Relaxed point defects in BiVO4 (Pbcn)

Each is one defect in a periodic cell, named by the atoms that it adds and removes. Nearby atoms may have rearranged, and its site needn't be the most stable one. Unless it was free, the lattice is the bulk crystal's, which may come from another functional.

V in place of one O atom (Bi16O63V17, charge +6, atomic moments summing to 0.9 μB), loosely relaxed in r2SCAN:
96
Lattice="0 0 -10.6134 10.0459 0 -5.3067 0 -11.9791 0" pbc="T T T"
Bi 10.041 -10.653 -14.948
V 7.533 -1.233 -14.575
Bi 7.459 -4.585 -14.502
O 6.201 -6.319 -13.671
O 6.561 -0.115 -13.579
O 8.278 -2.25 -13.436
O 6.695 -9.525 -13.069
O 5.763 -3.696 -13.036
O 9.009 -11.227 -12.77
O 8.661 -5.478 -12.758
V 7.395 -10.715 -12.1
V 2.625 -10.807 -11.997
V 4.959 -4.717 -11.961
V 10.022 -4.687 -11.965
Bi 10.033 -1.546 -12.013
Bi 7.391 -7.243 -11.857
V 9.935 -9.718 -11.848
Bi 5.069 -1.455 -11.807
O 1.298 -11.646 -11.153
O 6.245 -11.499 -11.059
O 3.395 -9.713 -10.964
O 8.269 -9.602 -10.985
O 1.097 -5.792 -11.033
O 6.256 -5.548 -11.028
O 4.273 -3.593 -10.874
O 9.347 -3.61 -10.842
O 0.86 -8.384 -10.455
O 5.788 -8.224 -10.406
O 1.782 -2.336 -10.443
O 6.767 -2.271 -10.366
O 3.748 -6.301 -10.272
O 3.812 -0.395 -10.246
O 8.857 -0.402 -10.156
O 8.709 -6.439 -10.105
V 0.352 -6.928 -9.806
V 2.502 -1.244 -9.351
Bi 5.011 -10.463 -9.308
V 10.002 -7.334 -9.319
V 4.962 -7.172 -9.339
Bi 7.491 -4.536 -9.257
Bi 2.594 -4.392 -9.258
V 7.59 -1.245 -9.28
Bi 10.021 -10.637 -8.898
O 1.182 -0.464 -8.517
O 1.209 -6.297 -8.435
O 6.307 -0.38 -8.357
O 4.134 -8.258 -8.322
O 6.199 -6.332 -8.35
O 3.289 -2.339 -8.277
O 9.309 -8.364 -8.173
O 8.308 -2.341 -8.191
O 0.136 -8.737 -7.847
O 3.639 -11.453 -7.683
O 6.722 -9.64 -7.71
O 0.744 -3.596 -7.736
O 3.691 -5.505 -7.564
O 5.83 -3.644 -7.648
O 8.696 -5.589 -7.514
O 8.795 -11.627 -7.42
Bi 2.509 -7.248 -6.755
Bi 5.191 -1.592 -6.751
Bi 7.438 -7.454 -6.661
V 9.96 -4.758 -6.668
V 7.427 -10.754 -6.639
V 5.028 -4.764 -6.601
V 2.936 -11.033 -6.188
O 1.18 -11.061 -6.065
O 1.204 -5.632 -5.793
O 6.194 -11.593 -5.715
O 3.473 -9.555 -5.691
O 6.261 -5.65 -5.678
O 9.252 -3.694 -5.571
O 8.227 -9.737 -5.53
O 4.288 -3.696 -5.543
O 0.609 -8.469 -5.168
O 5.843 -8.288 -5.074
O 1.759 -2.203 -5.139
O 3.738 -6.363 -4.986
O 6.658 -2.265 -4.989
O 3.631 -0.216 -5.009
O 8.835 -0.497 -4.875
O 8.725 -6.603 -4.722
V 5.035 -7.181 -4.081
Bi 2.461 -4.611 -4.024
V 2.515 -1.285 -3.951
Bi 5.165 -10.433 -3.909
O 1.293 -6.513 -3.191
O 1.215 -0.48 -3.094
O 4.244 -8.25 -2.997
O 3.279 -2.391 -2.966
O 1.818 -9.743 -2.465
O 0.754 -3.742 -2.415
O 3.835 -11.664 -2.346
O 3.649 -5.524 -2.265
Bi 2.643 -7.5 -1.522
Bi 0.002 -1.6 -1.319

V in place of one Bi atom (Bi15O64V17, charge +2), loosely relaxed in r2SCAN:
96
Lattice="0 0 -10.6134 10.0459 0 -5.3067 0 -11.9791 0" pbc="T T T"
Bi 7.484 -4.565 -14.545
O 6.302 -6.4 -13.723
O 6.233 -0.365 -13.647
O 9.269 -8.095 -13.452
O 8.161 -2.295 -13.464
O 8.85 -11.548 -13.143
O 6.749 -9.667 -13.124
O 5.756 -3.685 -13.044
O 8.702 -5.489 -12.798
V 7.56 -10.735 -12.094
Bi 7.592 -7.381 -12.004
Bi 2.46 -7.377 -11.882
V 5.024 -4.746 -11.944
V 10.038 -4.707 -11.932
Bi 10 -1.564 -11.88
Bi 5.022 -1.439 -11.946
V 2.497 -10.729 -11.802
O 6.268 -11.515 -11.108
O 6.305 -5.593 -11.051
O 1.347 -5.49 -11.09
O 8.363 -9.714 -11.041
O 3.304 -9.66 -10.773
O 4.292 -3.685 -10.846
O 9.297 -3.674 -10.795
O 1.178 -11.52 -10.746
O 0.787 -8.095 -10.428
O 1.887 -2.283 -10.414
O 6.797 -2.274 -10.378
O 5.806 -8.362 -10.334
O 3.749 -6.398 -10.166
O 8.783 -6.371 -10.214
O 3.801 -0.352 -10.249
O 8.773 -0.33 -10.143
Bi 5.027 -10.603 -9.404
Bi 7.543 -4.595 -9.355
V 0.002 -11.156 -9.313
V 5.049 -7.273 -9.285
V 0.002 -7.144 -9.288
Bi 2.566 -4.564 -9.341
V 2.563 -1.256 -9.26
V 7.521 -1.231 -9.261
O 1.087 -10.122 -8.363
O 6.33 -6.386 -8.389
O 1.244 -6.227 -8.38
O 1.072 -0.658 -8.399
O 6.236 -0.37 -8.392
O 4.299 -8.282 -8.176
O 9.275 -8.284 -8.219
O 3.336 -2.335 -8.222
O 8.318 -2.25 -8.152
O 3.5 -11.701 -7.745
O 0.702 -3.582 -7.669
O 5.796 -3.57 -7.71
O 8.763 -5.536 -7.559
O 3.768 -5.507 -7.53
O 8.929 -11.582 -7.414
O 7.161 -9.622 -7.107
V 2.149 -10.826 -7.042
Bi 2.513 -7.228 -6.638
Bi 7.535 -7.227 -6.638
V 5.027 -4.632 -6.639
Bi 5.026 -1.455 -6.631
V 7.888 -10.812 -6.245
O 2.87 -9.625 -6.193
O 1.118 -11.587 -5.856
O 1.289 -5.531 -5.718
O 6.281 -5.511 -5.745
O 4.262 -3.569 -5.564
O 9.348 -3.588 -5.609
O 6.55 -11.695 -5.532
O 0.782 -8.28 -5.051
O 5.75 -8.286 -5.097
O 1.732 -2.252 -5.118
O 6.729 -2.326 -5.051
O 8.937 -10.111 -4.916
O 3.718 -6.389 -4.885
O 8.804 -6.233 -4.892
O 8.993 -0.665 -4.862
O 3.812 -0.371 -4.885
Bi 0.001 -10.573 -3.987
V 5.001 -7.274 -3.988
V 0.002 -7.236 -3.982
V 7.495 -1.256 -3.997
V 2.526 -1.23 -4.014
Bi 5.028 -10.603 -3.876
Bi 2.509 -4.592 -3.923
O 1.266 -6.364 -3.059
O 1.274 -0.331 -3.126
O 4.246 -8.362 -2.938
O 3.255 -2.271 -2.898
O 0.752 -3.67 -2.482
O 3.783 -11.509 -2.171
O 1.695 -9.71 -2.24
O 3.746 -5.594 -2.225
Bi 0.042 -1.573 -1.406
V 0.014 -4.71 -1.348

V in place of one Bi atom (Bi15O64V17, charge +1, atomic moments summing to 1 μB), loosely relaxed in r2SCAN:
96
Lattice="0 0 -10.6134 10.0459 0 -5.3067 0 -11.9791 0" pbc="T T T"
Bi 7.489 -4.568 -14.547
O 6.306 -6.4 -13.724
O 6.218 -0.377 -13.664
O 8.151 -2.295 -13.462
O 9.268 -8.112 -13.447
O 6.739 -9.66 -13.101
O 8.82 -11.542 -13.047
O 5.761 -3.691 -13.047
O 8.702 -5.49 -12.797
V 7.559 -10.715 -12.058
Bi 7.588 -7.383 -11.998
Bi 2.463 -7.383 -11.888
V 5.025 -4.743 -11.944
V 10.033 -4.696 -11.929
Bi 9.976 -1.513 -11.899
Bi 5.019 -1.41 -11.945
V 2.491 -10.71 -11.829
O 6.261 -11.533 -11.097
O 1.348 -5.49 -11.092
O 8.34 -9.683 -10.989
O 6.301 -5.59 -11.045
O 1.218 -11.528 -10.842
O 3.31 -9.655 -10.786
O 4.287 -3.691 -10.843
O 9.29 -3.669 -10.792
O 0.782 -8.111 -10.439
O 1.897 -2.289 -10.42
O 6.801 -2.282 -10.366
O 5.799 -8.35 -10.339
O 3.744 -6.399 -10.164
O 8.784 -6.362 -10.211
O 3.824 -0.371 -10.229
O 8.774 -0.331 -10.138
Bi 5.009 -10.612 -9.39
V 0 -11.16 -9.303
V 5.046 -7.27 -9.282
V 0.001 -7.167 -9.29
Bi 2.561 -4.566 -9.339
Bi 7.542 -4.579 -9.347
V 2.564 -1.261 -9.258
V 7.526 -1.236 -9.252
O 6.337 -6.395 -8.387
O 1.244 -6.247 -8.391
O 1.068 -0.663 -8.419
O 6.234 -0.375 -8.387
O 1.187 -10.127 -8.321
O 4.295 -8.282 -8.175
O 9.274 -8.269 -8.214
O 3.322 -2.344 -8.215
O 8.316 -2.258 -8.15
O 3.532 -11.711 -7.732
O 0.692 -3.585 -7.679
O 5.795 -3.584 -7.714
O 8.762 -5.526 -7.551
O 3.77 -5.518 -7.531
O 8.922 -11.589 -7.431
O 7.129 -9.616 -7.151
V 2.178 -10.812 -7.02
Bi 2.509 -7.248 -6.631
Bi 7.54 -7.248 -6.644
V 5.026 -4.64 -6.638
Bi 5.027 -1.421 -6.633
V 7.859 -10.805 -6.274
O 2.905 -9.62 -6.146
O 1.122 -11.588 -5.848
O 1.289 -5.524 -5.725
O 6.28 -5.521 -5.743
O 6.518 -11.708 -5.551
O 4.261 -3.584 -5.559
O 9.36 -3.588 -5.6
O 0.78 -8.267 -5.057
O 5.755 -8.284 -5.097
O 1.736 -2.26 -5.122
O 6.737 -2.339 -5.059
O 8.85 -10.126 -4.968
O 3.712 -6.398 -4.886
O 8.804 -6.249 -4.883
O 3.814 -0.374 -4.89
O 8.991 -0.668 -4.847
Bi 0.003 -10.576 -3.987
V 5.004 -7.271 -3.99
V 0.002 -7.227 -3.983
V 7.491 -1.261 -4.007
V 2.523 -1.235 -4.023
Bi 5.04 -10.61 -3.882
Bi 2.511 -4.58 -3.93
O 1.265 -6.358 -3.062
O 1.274 -0.332 -3.138
O 4.253 -8.351 -2.932
O 3.25 -2.279 -2.908
O 0.761 -3.666 -2.485
O 1.715 -9.68 -2.288
O 3.788 -11.531 -2.178
O 3.749 -5.592 -2.23
V 0.02 -4.698 -1.35
Bi 0.071 -1.517 -1.38

Bi in place of one O atom (Bi17O63V16, charge +1), loosely relaxed in r2SCAN:
96
Lattice="0 0 -10.6134 10.0459 0 -5.3067 0 -11.9791 0" pbc="T T T"
V 7.557 -1.284 -14.568
V 9.904 -7.167 -14.458
O 6.291 -6.359 -13.712
O 6.246 -0.431 -13.723
O 8.285 -2.392 -13.506
O 9.257 -8.341 -13.423
O 6.753 -9.707 -13.013
O 5.798 -3.638 -13.022
O 8.8 -5.606 -12.9
O 8.664 -11.767 -12.665
Bi 7.492 -7.4 -11.961
V 7.48 -10.746 -11.871
V 10.007 -4.762 -11.913
V 5.051 -4.685 -11.938
Bi 5.071 -1.42 -11.909
V 2.628 -10.83 -11.85
Bi 10.043 -1.527 -11.845
O 1.288 -5.573 -11.105
O 6.346 -5.535 -11.082
O 1.387 -11.763 -11.012
O 6.237 -11.603 -10.963
O 8.305 -9.705 -10.818
O 9.266 -3.667 -10.832
O 4.301 -3.643 -10.844
O 3.24 -9.696 -10.732
O 5.758 -8.283 -10.452
O 1.757 -2.383 -10.388
O 3.814 -6.298 -10.272
O 8.788 -6.325 -10.282
O 6.773 -2.298 -10.309
O 3.818 -0.436 -10.184
O 8.87 -0.449 -10.065
V 5.021 -7.223 -9.36
Bi 4.968 -10.544 -9.274
Bi 2.504 -4.568 -9.331
Bi 7.557 -4.539 -9.308
V 2.513 -1.304 -9.316
V 7.541 -1.257 -9.21
Bi 0.03 -10.702 -8.887
O 1.378 -6.554 -8.529
O 6.28 -6.35 -8.461
O 9.27 -8.287 -8.426
O 4.251 -8.257 -8.263
O 1.241 -0.521 -8.328
O 6.346 -0.324 -8.272
O 3.285 -2.352 -8.243
O 8.268 -2.32 -8.128
O 6.702 -9.626 -7.832
O 1.815 -9.724 -7.703
O 0.766 -3.746 -7.69
O 5.746 -3.634 -7.738
O 3.714 -5.542 -7.559
O 3.812 -11.597 -7.516
O 8.743 -5.559 -7.531
O 8.863 -11.442 -7.441
V 7.409 -10.704 -6.742
Bi 2.547 -7.43 -6.666
Bi 7.383 -7.259 -6.682
V 4.964 -4.667 -6.665
V 10.037 -4.705 -6.65
V 2.566 -10.76 -6.565
Bi 5.038 -1.389 -6.598
O 1.207 -11.586 -5.757
O 1.245 -5.651 -5.772
O 6.249 -5.542 -5.77
O 6.211 -11.548 -5.737
O 8.091 -9.577 -5.606
O 4.222 -3.622 -5.555
O 3.295 -9.661 -5.522
O 9.301 -3.685 -5.513
O 0.794 -8.324 -5.223
O 5.744 -8.231 -5.131
O 1.739 -2.328 -5.086
O 6.805 -2.302 -5.091
O 8.664 -6.397 -4.862
O 3.733 -6.334 -4.913
O 3.748 -0.36 -4.878
O 8.849 -0.411 -4.788
V 0.044 -7.24 -4.153
Bi -0.001 -10.595 -4.038
V 5.022 -7.175 -4.035
Bi 2.484 -4.527 -4.05
Bi 7.532 -4.52 -4.02
V 2.507 -1.274 -3.98
Bi 5.065 -10.583 -3.938
O 1.31 -6.44 -3.155
O 1.24 -0.44 -3.093
O 4.263 -8.223 -2.92
O 3.283 -2.33 -2.919
O 1.876 -9.791 -2.364
O 0.73 -3.665 -2.448
O 3.743 -5.487 -2.296
O 3.915 -11.597 -2.184
Bi 2.686 -7.222 -1.515
Bi 0.017 -1.374 -1.264
Bi 0.15 -8.951 -0.686

Bi in place of one O atom (Bi17O63V16, charge +3, atomic moments summing to 1.9 μB), loosely relaxed in r2SCAN:
96
Lattice="0 0 -10.6134 10.0459 0 -5.3067 0 -11.9791 0" pbc="T T T"
O 9.987 -8.325 -14.578
V 9.981 -6.676 -14.576
V 7.557 -1.296 -14.562
O 6.219 -6.323 -13.686
O 6.334 -0.387 -13.646
O 8.288 -2.373 -13.49
O 6.878 -9.665 -13.062
O 8.958 -5.789 -13.118
O 5.713 -3.62 -13.04
O 8.831 -11.693 -12.666
V 2.674 -10.807 -11.88
V 7.523 -10.729 -11.915
V 5.03 -4.69 -11.932
Bi 5.087 -1.415 -11.935
Bi 7.398 -7.423 -11.84
O 6.354 -5.565 -11.107
O 9.185 -3.879 -11.066
O 6.251 -11.543 -11
O 1.235 -11.449 -10.998
O 8.303 -9.663 -10.857
O 3.322 -9.614 -10.869
O 4.37 -3.646 -10.8
O 0.966 -5.852 -10.747
O 5.774 -8.242 -10.467
O 1.749 -2.291 -10.434
O 6.784 -2.261 -10.292
O 3.708 -0.338 -10.283
O 8.688 -6.477 -10.181
O 3.761 -6.327 -10.225
O 8.881 -0.435 -10.085
Bi 5.006 -10.495 -9.301
V 4.991 -7.208 -9.328
Bi 7.517 -4.542 -9.303
V 2.559 -1.29 -9.323
Bi 2.562 -4.561 -9.232
V 7.585 -1.242 -9.213
Bi 0.056 -10.851 -8.905
O 6.205 -6.296 -8.458
O 4.207 -8.253 -8.26
O 3.369 -2.376 -8.341
O 1.246 -0.591 -8.318
O 9.325 -8.329 -8.239
O 6.489 -0.214 -8.249
O 1.365 -6.175 -8.139
O 8.37 -2.284 -8.138
O 6.62 -9.541 -7.927
O 5.834 -3.608 -7.702
O 3.823 -11.616 -7.565
O 1.715 -9.785 -7.636
O 8.682 -5.515 -7.593
O 0.911 -3.637 -7.634
O 3.74 -5.503 -7.531
O 9.1 -11.094 -7.433
V 7.292 -10.733 -6.913
V 0.108 -4.865 -6.753
V 2.584 -10.816 -6.585
Bi 2.526 -7.377 -6.615
Bi 7.244 -7.293 -6.582
V 4.957 -4.587 -6.646
Bi 0.028 -1.674 -6.556
V 9.862 -4.827 -6.481
Bi 5.069 -1.391 -6.527
Bi 9.993 -9.334 -6.388
O 1.341 -11.776 -5.755
O 6.217 -11.587 -5.691
O 7.994 -9.541 -5.661
O 6.109 -5.533 -5.687
O 1.173 -5.653 -5.579
O 4.187 -3.53 -5.581
O 3.305 -9.751 -5.501
O 9.19 -3.596 -5.517
O 0.759 -8.282 -5.161
O 5.668 -8.211 -5.107
O 8.547 -6.186 -5.092
O 1.646 -2.413 -4.97
O 6.724 -2.324 -5.024
O 3.649 -6.344 -4.814
O 3.817 -0.463 -4.839
O 8.873 -0.496 -4.833
Bi 0.106 -10.689 -4.169
V 0.028 -7.237 -4.069
Bi 5.095 -10.603 -4.004
V 4.964 -7.161 -3.982
Bi 7.394 -4.523 -4.021
V 2.501 -1.31 -3.963
Bi 2.399 -4.539 -3.876
O 1.28 -6.482 -3.051
O 1.283 -0.426 -3.061
O 3.235 -2.34 -2.85
O 4.26 -8.219 -2.823
O 1.902 -9.79 -2.434
O 3.912 -11.618 -2.209
O 3.665 -5.522 -2.164
O 0.824 -3.881 -2.172
Bi 2.716 -7.381 -1.455
Bi 0.064 -1.502 -1.22

Bi in place of one O atom (Bi17O63V16, charge +5), loosely relaxed in r2SCAN:
96
Lattice="0 0 -10.6134 10.0459 0 -5.3067 0 -11.9791 0" pbc="T T T"
V 7.52 -1.245 -14.551
V 9.717 -6.908 -14.068
O 6.398 -6.387 -13.771
O 6.252 -0.369 -13.678
O 8.269 -2.332 -13.485
O 9.309 -8.371 -13.41
O 5.821 -3.568 -13.066
O 6.751 -9.668 -12.965
O 8.91 -5.697 -12.994
O 8.797 -11.636 -12.707
V 5.121 -4.645 -11.956
Bi 5.005 -1.353 -11.96
V 7.484 -10.73 -11.873
V 2.527 -10.782 -11.847
Bi 7.371 -7.509 -11.802
Bi 10.034 -1.537 -11.834
O 1.437 -5.517 -11.212
O 6.394 -5.504 -11.115
O 6.225 -11.595 -10.985
O 1.142 -11.533 -11.017
O 4.288 -3.662 -10.862
O 9.266 -3.716 -10.854
O 8.217 -9.661 -10.782
O 3.121 -9.613 -10.798
O 5.713 -8.265 -10.412
O 1.762 -2.337 -10.422
O 3.821 -6.304 -10.274
O 6.756 -2.32 -10.339
O 3.664 -0.306 -10.253
O 8.777 -6.443 -10.187
O 8.807 -0.462 -10.146
Bi 10.04 -10.712 -9.369
Bi 2.558 -4.528 -9.442
V 4.968 -7.224 -9.29
V 2.501 -1.287 -9.32
V 7.487 -1.264 -9.253
Bi 4.969 -10.596 -9.243
Bi 7.562 -4.489 -9.246
Bi 0.018 -10.823 -8.974
O 1.345 -6.66 -8.59
O 6.255 -6.342 -8.466
O 3.34 -2.323 -8.298
O 1.197 -0.541 -8.331
O 6.223 -0.367 -8.348
O 4.234 -8.275 -8.184
O 8.223 -2.323 -8.149
O 9.35 -8.263 -8.035
O 6.723 -9.681 -7.793
O 5.728 -3.681 -7.754
O 0.812 -3.711 -7.661
O 1.764 -9.767 -7.647
O 3.73 -5.621 -7.596
O 3.787 -11.607 -7.513
O 8.768 -11.6 -7.536
O 8.751 -5.585 -7.525
V 7.461 -10.756 -6.728
Bi 7.286 -7.287 -6.719
V 4.955 -4.72 -6.682
Bi 10.024 -1.466 -6.655
Bi 2.614 -7.475 -6.627
V 0.042 -4.747 -6.604
Bi 4.986 -1.403 -6.635
V 2.554 -10.768 -6.538
O 6.301 -5.52 -5.757
O 1.241 -11.651 -5.693
O 6.268 -11.568 -5.738
O 8.354 -9.641 -5.68
O 1.28 -5.625 -5.746
O 4.208 -3.664 -5.581
O 3.288 -9.636 -5.508
O 9.32 -3.804 -5.467
O 5.801 -8.281 -5.125
O 9.154 -6.869 -5.111
O 1.762 -2.344 -5.088
O 0.747 -8.322 -5.032
O 6.77 -2.334 -5.046
O 3.799 -6.351 -4.932
O 3.751 -0.332 -4.883
O 8.797 -0.394 -4.78
Bi 2.546 -4.469 -4.084
Bi 5.012 -10.537 -3.963
V 0.049 -7.218 -4.01
V 5.105 -7.184 -4.038
Bi 7.394 -4.295 -4.049
V 2.499 -1.25 -4
O 1.318 -6.372 -3.144
O 1.195 -0.472 -3.06
O 4.342 -8.231 -2.903
O 3.292 -2.295 -2.941
O 1.65 -9.751 -2.351
O 0.665 -3.598 -2.445
O 3.888 -5.512 -2.333
O 3.81 -11.522 -2.204
Bi 2.845 -7.195 -1.517
V 0.026 -4.735 -1.366
Bi 0.193 -8.763 -0.849

Bi in place of one O atom (Bi17O63V16, charge -1), loosely relaxed in r2SCAN:
96
Lattice="0 0 -10.6134 10.0459 0 -5.3067 0 -11.9791 0" pbc="T T T"
V 7.535 -1.292 -14.584
Bi 10.012 -10.672 -14.413
V 9.842 -7.119 -14.402
O 6.28 -6.367 -13.692
O 6.261 -0.411 -13.711
O 8.279 -2.355 -13.499
O 9.217 -8.315 -13.379
O 6.752 -9.694 -13.02
O 5.837 -3.579 -12.953
O 8.759 -5.588 -12.842
O 8.716 -11.702 -12.704
V 7.498 -10.725 -11.896
Bi 7.466 -7.389 -11.917
V 9.999 -4.743 -11.895
V 5.039 -4.633 -11.906
Bi 5.065 -1.408 -11.894
O 1.357 -11.699 -11.053
O 1.316 -5.501 -11.1
O 6.242 -11.585 -10.982
O 6.305 -5.539 -11.036
O 3.326 -9.712 -10.901
O 8.272 -9.678 -10.818
O 9.264 -3.653 -10.814
O 4.276 -3.602 -10.804
O 5.73 -8.267 -10.422
O 1.761 -2.353 -10.393
O 6.763 -2.294 -10.299
O 3.78 -6.303 -10.196
O 8.777 -6.334 -10.244
O 3.841 -0.446 -10.152
O 8.864 -0.463 -10.102
Bi 4.993 -10.544 -9.288
V 5.019 -7.213 -9.296
Bi 2.477 -4.585 -9.305
Bi 7.546 -4.587 -9.258
V 2.512 -1.293 -9.306
V 7.552 -1.259 -9.219
O 9.312 -8.323 -8.458
O 1.317 -6.455 -8.448
O 6.316 -6.392 -8.414
O 1.224 -0.473 -8.381
O 6.338 -0.323 -8.3
O 4.239 -8.283 -8.238
O 3.237 -2.345 -8.203
O 8.271 -2.32 -8.125
O 1.765 -9.707 -7.761
O 6.729 -9.63 -7.772
O 0.738 -3.723 -7.684
O 5.767 -3.68 -7.719
O 3.786 -11.602 -7.55
O 8.887 -11.493 -7.49
O 3.737 -5.581 -7.549
O 8.78 -5.57 -7.511
V 7.411 -10.783 -6.724
Bi 2.52 -7.426 -6.678
V 2.521 -10.742 -6.642
Bi 7.549 -7.361 -6.595
V 4.981 -4.711 -6.635
Bi 0.001 -1.465 -6.571
Bi 4.999 -1.411 -6.622
O 1.226 -11.594 -5.772
O 6.147 -11.645 -5.756
O 1.23 -5.645 -5.745
O 6.24 -5.566 -5.717
O 3.291 -9.676 -5.587
O 4.218 -3.653 -5.553
O 8.006 -9.85 -5.467
O 9.296 -3.635 -5.538
O 0.801 -8.324 -5.245
O 5.821 -8.268 -5.16
O 1.745 -2.333 -5.098
O 6.755 -2.318 -5.074
O 3.734 -6.382 -4.912
O 3.764 -0.403 -4.889
O 8.608 -6.258 -4.785
O 8.838 -0.469 -4.845
V 0.075 -7.239 -4.157
V 5.063 -7.215 -4.072
Bi 0.025 -10.577 -3.992
Bi 5.07 -10.603 -4.001
Bi 2.493 -4.568 -3.999
Bi 7.469 -4.526 -3.987
V 2.516 -1.298 -3.989
O 1.351 -6.462 -3.157
O 1.248 -0.451 -3.11
O 4.325 -8.305 -3.008
O 3.284 -2.352 -2.919
O 1.906 -9.836 -2.584
O 0.743 -3.656 -2.47
O 3.772 -5.391 -2.28
O 3.877 -11.648 -2.224
Bi 2.76 -7.32 -1.457
V 2.584 -10.802 -1.364
V 0.008 -4.674 -1.331
Bi 0.024 -1.38 -1.304
Bi 0.291 -8.573 -0.562

Bi in place of one O atom (Bi17O63V16, charge +2, atomic moments summing to 0.9 μB), loosely relaxed in r2SCAN:
96
Lattice="0 0 -10.6134 10.0459 0 -5.3067 0 -11.9791 0" pbc="T T T"
V 9.972 -6.675 -14.551
V 7.55 -1.29 -14.563
O 9.797 -8.33 -14.334
O 6.24 -6.355 -13.695
O 6.296 -0.373 -13.71
O 8.27 -2.374 -13.484
O 6.859 -9.66 -13.082
O 8.956 -5.749 -13.124
O 5.735 -3.602 -13.058
O 8.788 -11.705 -12.725
Bi 2.769 -7.366 -12.072
V 7.532 -10.724 -11.937
Bi 7.406 -7.44 -11.864
V 5.049 -4.663 -11.945
Bi 5.093 -1.401 -11.943
V 2.605 -10.863 -11.831
O 6.374 -5.555 -11.137
O 1.35 -11.771 -10.969
O 6.263 -11.55 -11.026
O 9.204 -3.891 -11.046
O 8.314 -9.652 -10.886
O 4.379 -3.617 -10.822
O 3.115 -9.661 -10.728
O 1.005 -5.715 -10.676
O 5.738 -8.235 -10.514
O 1.77 -2.403 -10.394
O 6.803 -2.277 -10.372
O 8.689 -6.509 -10.161
O 3.769 -6.316 -10.203
O 3.796 -0.407 -10.249
O 8.854 -0.427 -10.116
Bi 7.564 -4.556 -9.352
Bi 4.993 -10.562 -9.292
V 5.002 -7.216 -9.33
V 2.548 -1.331 -9.345
V 7.556 -1.256 -9.253
Bi 2.57 -4.557 -9.232
Bi 0.084 -10.875 -9.001
O 6.242 -6.301 -8.493
O 3.377 -2.346 -8.29
O 1.266 -0.612 -8.306
O 6.36 -0.316 -8.324
O 9.363 -8.364 -8.17
O 4.259 -8.258 -8.234
O 8.334 -2.324 -8.197
O 1.371 -6.176 -8.135
O 6.702 -9.648 -7.991
O 1.768 -9.76 -7.657
O 5.791 -3.604 -7.697
O 8.702 -5.526 -7.6
O 0.911 -3.628 -7.641
O 3.826 -11.583 -7.534
O 3.76 -5.546 -7.496
O 8.901 -11.426 -7.45
V 7.392 -10.694 -6.849
V 0.13 -4.852 -6.756
Bi 7.302 -7.236 -6.654
V 2.568 -10.78 -6.564
Bi 2.532 -7.386 -6.601
V 4.945 -4.592 -6.626
Bi 0.012 -1.593 -6.56
Bi 5.045 -1.381 -6.601
V 9.873 -4.8 -6.468
O 6.233 -11.521 -5.782
O 8.058 -9.504 -5.766
O 1.271 -11.687 -5.728
O 6.133 -5.537 -5.702
O 1.206 -5.651 -5.594
O 3.286 -9.702 -5.481
O 4.169 -3.552 -5.544
O 9.147 -3.584 -5.536
O 0.78 -8.319 -5.101
O 5.707 -8.223 -5.143
O 8.568 -6.169 -5.107
O 1.66 -2.374 -5.005
O 6.735 -2.299 -5.047
O 3.786 -0.401 -4.861
O 3.662 -6.35 -4.812
O 8.865 -0.479 -4.828
Bi 0.046 -10.671 -4.059
Bi 5.066 -10.56 -3.997
V 0.028 -7.269 -4.023
V 4.993 -7.187 -4.015
Bi 7.403 -4.514 -4.03
V 2.496 -1.278 -3.986
Bi 2.418 -4.541 -3.898
O 1.262 -0.417 -3.062
O 1.292 -6.488 -3.031
O 4.271 -8.286 -2.9
O 3.242 -2.299 -2.875
O 1.749 -9.813 -2.317
O 3.912 -11.524 -2.185
O 3.697 -5.473 -2.193
O 0.809 -3.865 -2.185
Bi 0.011 -1.466 -1.278
Bi 0.157 -8.956 -0.809
